Relaxed structures from a DFT study of the Ge vacancy at the 30° Shockley partial in Ge (Fd-3m)

They can include metastable forms and reference structures, such as a clean host or a free molecule. Learned potentials proposed many of the starting structures, and made any amorphous part.

The defect in the dipole's cell (Ge575), relaxed in r2SCAN:
575
Lattice="21.4749 -19.7064 0.976 20.3655 19.7064 -0.8394 0 0 16.0607" pbc="T T T"
Ge 12.51 9.431 -0.328
Ge 28.779 10.233 -0.292
Ge 17.224 6.152 -0.157
Ge 26.502 6.953 -0.182
Ge 26.475 9.403 -0.2
Ge 14.846 10.251 -0.216
Ge 14.867 12.728 -0.199
Ge 24.166 13.511 -0.151
Ge 17.28 3.691 -0.083
Ge 24.257 3.682 -0.06
Ge 24.194 6.136 -0.128
Ge 19.547 6.963 -0.128
Ge 19.523 9.422 -0.15
Ge 21.845 10.236 -0.147
Ge 21.848 12.695 -0.122
Ge 17.209 13.532 -0.131
Ge 17.262 15.996 -0.058
Ge 24.2 15.969 -0.086
Ge 21.952 2.862 -0.036
Ge 19.608 16.812 -0.034
Ge 19.754 -0.414 0.102
Ge 15.2 0.405 0.082
Ge 22.055 0.407 0.091
Ge 19.895 -2.868 0.205
Ge 12.935 -0.431 0.156
Ge 26.943 -0.376 0.165
Ge 29.348 0.478 0.205
Ge 24.604 -3.664 0.258
Ge 12.97 -2.904 0.286
Ge 26.94 -2.835 0.319
Ge 29.33 -6.932 0.447
Ge 10.748 -6.309 0.45
Ge 10.74 -3.9 0.452
Ge 31.67 -3.55 0.518
Ge 8.414 -7.038 0.574
Ge 31.654 -6.06 0.558
Ge 6.139 -2.902 0.692
Ge 33.988 -2.651 0.829
Ge 6.197 -0.414 0.868
Ge 3.94 0.427 0.964
Ge 41.276 -0.422 1.099
Ge 33.978 -0.06 1.18
Ge 38.988 0.429 1.151
Ge 4.231 2.885 1.193
Ge 6.601 3.686 1.277
Ge 34.549 3.738 1.417
Ge 6.648 6.155 1.369
Ge 32.392 2.568 1.531
Ge 34.583 6.188 1.503
Ge 8.996 6.942 1.585
Ge 29.972 6.974 1.648
Ge 29.952 9.422 1.684
Ge 11.343 10.278 1.651
Ge 9.596 -0.657 1.79
Ge 11.434 2.81 1.755
Ge 13.755 3.672 1.839
Ge 13.711 6.14 1.753
Ge 27.675 6.136 1.81
Ge 16.038 6.967 1.833
Ge 16.023 9.436 1.805
Ge 25.315 10.223 1.815
Ge 25.312 12.673 1.837
Ge 18.462 2.866 1.949
Ge 25.433 2.866 1.949
Ge 27.734 3.681 1.878
Ge 20.715 6.139 1.89
Ge 23.03 6.954 1.878
Ge 23.002 9.409 1.857
Ge 18.354 10.245 1.853
Ge 18.366 12.709 1.878
Ge 20.695 13.521 1.894
Ge 23.068 16.805 1.946
Ge 20.776 3.682 1.957
Ge 20.743 15.981 1.965
Ge 16.291 -0.419 2.142
Ge 23.264 -0.418 2.084
Ge 11.745 0.38 2.135
Ge 18.591 0.41 2.106
Ge 25.567 0.409 2.061
Ge 18.765 -16.804 2.164
Ge 21.089 -15.979 2.154
Ge 21.144 -13.518 2.235
Ge 21.074 -3.689 2.222
Ge 16.424 -2.877 2.23
Ge 23.39 -2.872 2.236
Ge 16.526 -12.703 2.28
Ge 23.471 -12.699 2.258
Ge 16.524 -10.247 2.317
Ge 23.492 -10.232 2.296
Ge 18.837 -9.424 2.286
Ge 18.814 -6.967 2.278
Ge 25.825 -6.938 2.341
Ge 14.174 -6.171 2.341
Ge 21.128 -6.147 2.275
Ge 14.13 -3.714 2.291
Ge 11.898 -9.472 2.439
Ge 25.824 -9.412 2.351
Ge 28.161 -6.098 2.431
Ge 28.157 -3.607 2.366
Ge 9.58 -3.016 2.427
Ge 30.491 -10.275 2.52
Ge 11.883 -7.03 2.469
Ge 30.511 -2.728 2.513
Ge 30.559 -0.202 2.525
Ge 32.83 -6.937 2.588
Ge 7.256 -6.229 2.601
Ge 7.276 -3.787 2.645
Ge 35.163 -6.109 2.749
Ge 35.191 -3.617 2.807
Ge 7.572 0.372 2.794
Ge 37.568 -2.869 2.921
Ge 2.822 -0.427 2.966
Ge 0.536 0.42 3.019
Ge 37.753 -0.4 3.099
Ge 35.463 0.469 3.141
Ge 7.8 2.821 3.267
Ge 35.69 2.919 3.404
Ge 31.17 3.67 3.514
Ge 33.425 6.973 3.53
Ge 10.175 6.082 3.629
Ge 31.128 6.136 3.606
Ge 10.172 3.582 3.688
Ge 12.51 6.942 3.732
Ge 12.511 9.43 3.687
Ge 28.794 10.217 3.718
Ge 26.512 6.959 3.823
Ge 26.48 9.41 3.81
Ge 14.841 10.268 3.791
Ge 14.851 12.753 3.805
Ge 14.952 2.855 3.891
Ge 28.881 2.855 3.892
Ge 17.274 3.683 3.933
Ge 24.259 3.681 3.949
Ge 17.217 6.145 3.858
Ge 24.204 6.137 3.884
Ge 19.541 6.959 3.887
Ge 19.522 9.42 3.863
Ge 21.844 10.235 3.866
Ge 21.855 12.695 3.889
Ge 17.198 13.537 3.882
Ge 24.176 13.512 3.861
Ge 24.221 15.971 3.923
Ge 21.955 2.862 3.976
Ge 17.243 16.001 3.954
Ge 19.585 16.816 3.981
Ge 19.8 -0.414 4.104
Ge 26.59 -0.437 4.135
Ge 15.077 0.401 4.129
Ge 22.101 0.406 4.09
Ge 28.84 0.393 4.147
Ge 22.216 -16.815 4.154
Ge 17.633 -15.975 4.198
Ge 24.557 -15.988 4.184
Ge 17.595 -3.699 4.238
Ge 19.899 -2.872 4.217
Ge 12.768 -0.457 4.233
Ge 17.672 -13.523 4.272
Ge 24.618 -13.526 4.269
Ge 19.986 -12.701 4.252
Ge 26.958 -12.716 4.341
Ge 19.994 -10.245 4.29
Ge 15.363 -9.441 4.335
Ge 22.313 -9.428 4.3
Ge 15.343 -6.985 4.334
Ge 22.291 -6.972 4.292
Ge 17.649 -6.157 4.287
Ge 24.612 -6.16 4.329
Ge 24.561 -3.706 4.269
Ge 12.972 -2.907 4.307
Ge 26.874 -2.875 4.322
Ge 13.062 -10.291 4.41
Ge 26.984 -10.246 4.373
Ge 29.322 -9.435 4.5
Ge 29.332 -6.951 4.463
Ge 10.701 -6.182 4.473
Ge 10.684 -3.717 4.484
Ge 31.694 -3.63 4.543
Ge 8.41 -7.037 4.589
Ge 31.67 -6.114 4.578
Ge 6.182 -2.933 4.698
Ge 6.396 -0.464 4.815
Ge 34.064 -2.856 4.857
Ge 4.093 0.405 4.927
Ge 32.058 0.503 4.869
Ge 34.307 -0.397 5.127
Ge 41.169 -0.416 5.127
Ge 38.861 0.423 5.177
Ge 4.253 2.875 5.195
Ge 6.614 3.677 5.272
Ge 34.54 3.738 5.433
Ge 6.655 6.148 5.373
Ge 32.248 2.88 5.527
Ge 34.569 6.18 5.523
Ge 9.001 6.937 5.595
Ge 29.984 6.929 5.672
Ge 29.961 9.389 5.695
Ge 11.344 10.265 5.673
Ge 11.407 2.792 5.786
Ge 13.701 6.128 5.773
Ge 27.668 6.148 5.829
Ge 16.03 6.962 5.845
Ge 16.019 9.434 5.812
Ge 25.314 10.219 5.829
Ge 13.74 3.654 5.86
Ge 27.714 3.701 5.885
Ge 20.717 6.139 5.902
Ge 23.031 6.953 5.889
Ge 23.001 9.408 5.87
Ge 18.353 10.241 5.864
Ge 18.368 12.705 5.884
Ge 25.306 12.668 5.857
Ge 20.698 13.521 5.901
Ge 23.077 16.807 5.948
Ge 18.466 2.866 5.962
Ge 25.421 2.861 5.968
Ge 20.778 3.682 5.97
Ge 20.748 15.981 5.966
Ge 16.328 -0.422 6.109
Ge 23.213 -0.422 6.146
Ge 30.149 -0.409 6.104
Ge 18.619 0.41 6.09
Ge 25.498 0.408 6.141
Ge 18.739 -16.818 6.191
Ge 21.069 -15.989 6.176
Ge 21.066 -3.695 6.241
Ge 16.428 -2.88 6.237
Ge 21.127 -13.53 6.253
Ge 16.513 -12.705 6.293
Ge 23.454 -12.709 6.276
Ge 16.519 -10.251 6.334
Ge 23.475 -10.248 6.312
Ge 18.831 -9.427 6.302
Ge 18.808 -6.971 6.299
Ge 14.178 -6.178 6.347
Ge 21.121 -6.152 6.293
Ge 14.136 -3.72 6.31
Ge 23.377 -2.876 6.255
Ge 11.579 0.355 6.259
Ge 11.898 -9.484 6.423
Ge 25.805 -9.436 6.369
Ge 11.886 -7.042 6.429
Ge 25.795 -6.974 6.353
Ge 28.123 -6.154 6.439
Ge 28.084 -3.69 6.369
Ge 30.491 -10.282 6.536
Ge 30.41 -2.841 6.459
Ge 32.835 -6.958 6.619
Ge 7.249 -6.235 6.62
Ge 9.549 -3.004 6.574
Ge 7.254 -3.796 6.693
Ge 35.173 -6.148 6.801
Ge 35.216 -3.677 6.888
Ge 2.874 -0.423 6.91
Ge 7.393 0.409 6.916
Ge 37.571 -2.878 6.956
Ge 0.579 0.419 6.969
Ge 37.672 -0.403 7.179
Ge 9.53 -0.651 7.251
Ge 35.345 0.457 7.263
Ge 7.765 2.843 7.299
Ge 35.632 2.913 7.432
Ge 31.153 3.656 7.643
Ge 10.166 6.084 7.649
Ge 33.428 6.999 7.554
Ge 10.154 3.589 7.709
Ge 31.143 6.125 7.666
Ge 12.513 9.421 7.707
Ge 28.786 10.215 7.716
Ge 12.505 6.938 7.752
Ge 26.502 6.958 7.844
Ge 26.476 9.405 7.826
Ge 14.849 10.243 7.814
Ge 14.875 12.714 7.832
Ge 14.968 2.856 7.905
Ge 28.86 2.886 7.9
Ge 17.282 3.693 7.948
Ge 24.194 6.136 7.9
Ge 17.223 6.155 7.872
Ge 19.548 6.963 7.902
Ge 19.522 9.423 7.878
Ge 21.844 10.235 7.882
Ge 21.846 12.695 7.905
Ge 17.213 13.524 7.895
Ge 24.165 13.511 7.877
Ge 24.198 15.968 7.94
Ge 21.948 2.86 7.995
Ge 24.253 3.683 7.968
Ge 17.272 15.986 7.966
Ge 19.612 16.811 7.991
Ge 19.747 -0.416 8.14
Ge 26.727 -0.422 8.131
Ge 15.206 0.405 8.115
Ge 22.044 0.405 8.133
Ge 29.013 0.442 8.098
Ge 22.228 -16.819 8.159
Ge 17.596 -15.987 8.215
Ge 24.569 -15.993 8.187
Ge 19.891 -2.872 8.236
Ge 12.939 -0.432 8.188
Ge 17.652 -13.529 8.29
Ge 24.623 -13.532 8.276
Ge 19.972 -12.708 8.268
Ge 19.989 -10.249 8.305
Ge 22.309 -9.43 8.316
Ge 22.294 -6.97 8.308
Ge 17.639 -6.152 8.305
Ge 24.615 -6.156 8.343
Ge 17.588 -3.695 8.256
Ge 24.561 -3.696 8.285
Ge 12.972 -2.906 8.315
Ge 26.881 -2.875 8.337
Ge 26.963 -12.727 8.351
Ge 13.049 -10.259 8.431
Ge 26.984 -10.256 8.386
Ge 15.359 -9.436 8.353
Ge 15.334 -6.983 8.353
Ge 29.321 -9.439 8.515
Ge 29.323 -6.956 8.477
Ge 10.75 -6.312 8.477
Ge 10.742 -3.902 8.48
Ge 31.655 -3.605 8.538
Ge 8.418 -7.051 8.591
Ge 31.657 -6.098 8.584
Ge 6.138 -2.902 8.72
Ge 34.029 -2.832 8.894
Ge 6.195 -0.414 8.891
Ge 3.936 0.426 8.983
Ge 41.266 -0.421 9.104
Ge 38.975 0.422 9.146
Ge 4.233 2.883 9.219
Ge 34.24 -0.381 9.33
Ge 6.602 3.684 9.306
Ge 6.647 6.152 9.399
Ge 34.557 3.763 9.491
Ge 34.582 6.202 9.544
Ge 8.996 6.939 9.616
Ge 32.256 2.977 9.71
Ge 29.964 6.994 9.676
Ge 29.95 9.434 9.705
Ge 11.344 10.272 9.684
Ge 9.594 -0.659 9.818
Ge 11.435 2.809 9.786
Ge 13.711 6.14 9.787
Ge 27.67 6.152 9.843
Ge 16.024 9.435 9.84
Ge 25.318 10.223 9.846
Ge 13.755 3.671 9.871
Ge 27.714 3.701 9.917
Ge 20.718 6.141 9.922
Ge 16.038 6.967 9.865
Ge 23.034 6.953 9.911
Ge 23.005 9.409 9.887
Ge 18.355 10.243 9.884
Ge 18.368 12.706 9.908
Ge 25.312 12.673 9.865
Ge 20.697 13.521 9.924
Ge 18.466 2.868 9.982
Ge 25.422 2.864 9.982
Ge 20.781 3.683 9.993
Ge 20.746 15.98 9.993
Ge 23.07 16.805 9.974
Ge 23.252 -0.417 10.137
Ge 18.6 0.412 10.149
Ge 25.548 0.41 10.122
Ge 18.755 -16.815 10.19
Ge 21.08 -15.986 10.179
Ge 16.297 -0.418 10.18
Ge 30.08 -0.397 10.158
Ge 11.744 0.379 10.165
Ge 21.134 -13.528 10.263
Ge 16.523 -12.689 10.316
Ge 23.462 -12.71 10.287
Ge 16.525 -10.239 10.35
Ge 23.479 -10.248 10.326
Ge 18.836 -9.42 10.316
Ge 18.813 -6.965 10.31
Ge 21.126 -6.146 10.307
Ge 14.132 -3.712 10.322
Ge 21.07 -3.69 10.255
Ge 16.426 -2.875 10.262
Ge 23.382 -2.873 10.272
Ge 25.808 -9.434 10.381
Ge 25.797 -6.971 10.368
Ge 14.175 -6.167 10.371
Ge 28.083 -3.684 10.387
Ge 32.243 0.632 10.394
Ge 11.899 -9.466 10.469
Ge 11.884 -7.026 10.499
Ge 28.124 -6.149 10.456
Ge 9.58 -3.018 10.454
Ge 30.402 -2.827 10.479
Ge 30.491 -10.28 10.553
Ge 32.838 -6.948 10.624
Ge 7.26 -6.237 10.623
Ge 7.276 -3.793 10.669
Ge 35.186 -6.156 10.805
Ge 7.568 0.37 10.822
Ge 35.233 -3.69 10.88
Ge 37.602 -2.889 10.958
Ge 2.824 -0.428 10.984
Ge 0.539 0.419 11.032
Ge 37.891 -0.43 11.161
Ge 35.638 0.41 11.239
Ge 7.799 2.82 11.297
Ge 35.703 2.892 11.44
Ge 33.436 7.012 11.573
Ge 10.171 3.582 11.719
Ge 31.111 3.881 11.684
Ge 10.175 6.082 11.661
Ge 31.102 6.285 11.697
Ge 12.51 9.433 11.723
Ge 28.796 10.222 11.75
Ge 12.509 6.944 11.766
Ge 26.482 9.413 11.844
Ge 14.845 10.258 11.838
Ge 14.952 2.856 11.923
Ge 28.884 2.896 11.922
Ge 17.218 6.146 11.89
Ge 24.208 6.137 11.919
Ge 19.542 6.961 11.919
Ge 26.515 6.963 11.864
Ge 19.523 9.421 11.895
Ge 21.846 10.236 11.897
Ge 14.861 12.736 11.862
Ge 21.856 12.696 11.92
Ge 17.206 13.527 11.92
Ge 24.177 13.511 11.892
Ge 21.965 2.864 12.014
Ge 17.274 3.684 11.966
Ge 24.271 3.681 11.993
Ge 17.258 15.988 11.995
Ge 24.22 15.971 11.953
Ge 19.599 16.812 12.016
Ge 22.222 -16.817 12.175
Ge 17.638 -15.974 12.225
Ge 24.562 -15.988 12.209
Ge 19.818 -0.408 12.152
Ge 26.67 -0.407 12.181
Ge 15.074 0.402 12.161
Ge 22.126 0.411 12.152
Ge 28.937 0.434 12.154
Ge 17.675 -13.518 12.302
Ge 24.62 -13.526 12.297
Ge 19.989 -12.698 12.281
Ge 19.997 -10.24 12.32
Ge 22.316 -9.422 12.33
Ge 22.297 -6.963 12.323
Ge 17.656 -6.145 12.32
Ge 17.602 -3.691 12.271
Ge 24.57 -3.69 12.302
Ge 12.971 -2.905 12.337
Ge 19.907 -2.865 12.253
Ge 12.766 -0.457 12.264
Ge 26.96 -12.714 12.371
Ge 13.073 -10.264 12.445
Ge 26.987 -10.243 12.403
Ge 15.372 -9.42 12.368
Ge 15.35 -6.97 12.366
Ge 24.619 -6.149 12.36
Ge 26.886 -2.859 12.357
Ge 29.325 -9.427 12.53
Ge 29.336 -6.942 12.49
Ge 10.701 -6.179 12.503
Ge 10.683 -3.715 12.514
Ge 31.687 -3.585 12.547
Ge 8.41 -7.034 12.619
Ge 31.672 -6.08 12.591
Ge 6.183 -2.937 12.726
Ge 6.391 -0.466 12.844
Ge 34.083 -2.832 12.881
Ge 4.087 0.405 12.957
Ge 32.345 0.637 12.957
Ge 34.497 -0.401 13.243
Ge 41.233 -0.423 13.17
Ge 38.953 0.423 13.228
Ge 4.253 2.875 13.224
Ge 6.615 3.678 13.302
Ge 6.657 6.151 13.403
Ge 34.603 3.78 13.473
Ge 32.305 3 13.59
Ge 34.603 6.215 13.55
Ge 9.002 6.944 13.626
Ge 11.342 10.288 13.702
Ge 11.404 2.792 13.816
Ge 13.7 6.128 13.804
Ge 29.972 6.996 13.756
Ge 29.954 9.437 13.756
Ge 13.738 3.655 13.89
Ge 27.74 3.699 13.939
Ge 20.718 6.141 13.933
Ge 27.677 6.15 13.87
Ge 16.031 6.959 13.88
Ge 23.032 6.954 13.922
Ge 16.023 9.428 13.852
Ge 23.002 9.409 13.902
Ge 18.355 10.24 13.899
Ge 25.315 10.22 13.863
Ge 18.372 12.703 13.923
Ge 25.307 12.669 13.889
Ge 20.701 13.519 13.936
Ge 18.467 2.868 13.993
Ge 25.447 2.865 14.014
Ge 20.78 3.684 14.003
Ge 20.752 15.979 14.003
Ge 23.08 16.808 13.982
Ge 16.326 -0.419 14.139
Ge 30.337 -0.321 14.092
Ge 18.616 0.413 14.123
Ge 18.772 -16.811 14.208
Ge 21.092 -15.98 14.198
Ge 23.294 -0.407 14.201
Ge 25.615 0.417 14.22
Ge 21.14 -13.521 14.281
Ge 16.54 -12.677 14.325
Ge 23.465 -12.697 14.305
Ge 23.487 -10.235 14.342
Ge 18.846 -9.41 14.333
Ge 18.821 -6.956 14.33
Ge 21.136 -6.137 14.326
Ge 14.136 -3.714 14.342
Ge 21.083 -3.679 14.275
Ge 16.428 -2.876 14.268
Ge 23.401 -2.863 14.294
Ge 11.574 0.355 14.289
Ge 16.535 -10.228 14.364
Ge 25.817 -9.418 14.398
Ge 25.814 -6.95 14.382
Ge 14.181 -6.169 14.378
Ge 28.123 -3.646 14.397
Ge 11.902 -9.467 14.458
Ge 11.889 -7.029 14.463
Ge 28.145 -6.12 14.466
Ge 30.452 -2.777 14.483
Ge 30.493 -10.272 14.567
Ge 32.829 -6.924 14.648
Ge 9.547 -3.004 14.605
Ge 7.25 -6.235 14.653
Ge 7.253 -3.795 14.724
Ge 35.167 -6.119 14.841
Ge 35.196 -3.633 14.933
Ge 7.387 0.408 14.947
Ge 37.575 -2.873 14.985
Ge 2.886 -0.423 14.953
Ge 0.597 0.42 15.022
Ge 37.78 -0.409 15.225
Ge 9.526 -0.651 15.282
Ge 35.487 0.447 15.348
Ge 7.763 2.844 15.33
Ge 35.707 2.916 15.446
Ge 33.445 7.015 15.581
Ge 10.152 3.591 15.739
Ge 31.239 3.669 15.715
Ge 10.166 6.087 15.678
Ge 31.171 6.141 15.712
Ge 12.504 6.944 15.78
Ge 14.966 2.856 15.934
Ge 28.938 2.886 15.937
Ge 22.234 -16.814 16.191
Ge 17.644 -15.968 16.232
Ge 24.573 -15.989 16.218
Ge 17.678 -13.514 16.317
Ge 24.628 -13.525 16.307
Ge 19.993 -12.692 16.298
Ge 20.005 -10.233 16.336
Ge 22.326 -9.412 16.347
Ge 22.315 -6.95 16.339
Ge 17.644 -6.147 16.335
Ge 17.591 -3.69 16.286
Ge 26.968 -12.719 16.382
Ge 26.991 -10.244 16.416
Ge 15.368 -9.427 16.383
Ge 15.338 -6.975 16.384
Ge 24.642 -6.128 16.376
Ge 13.06 -10.244 16.461
Ge 29.325 -9.422 16.546
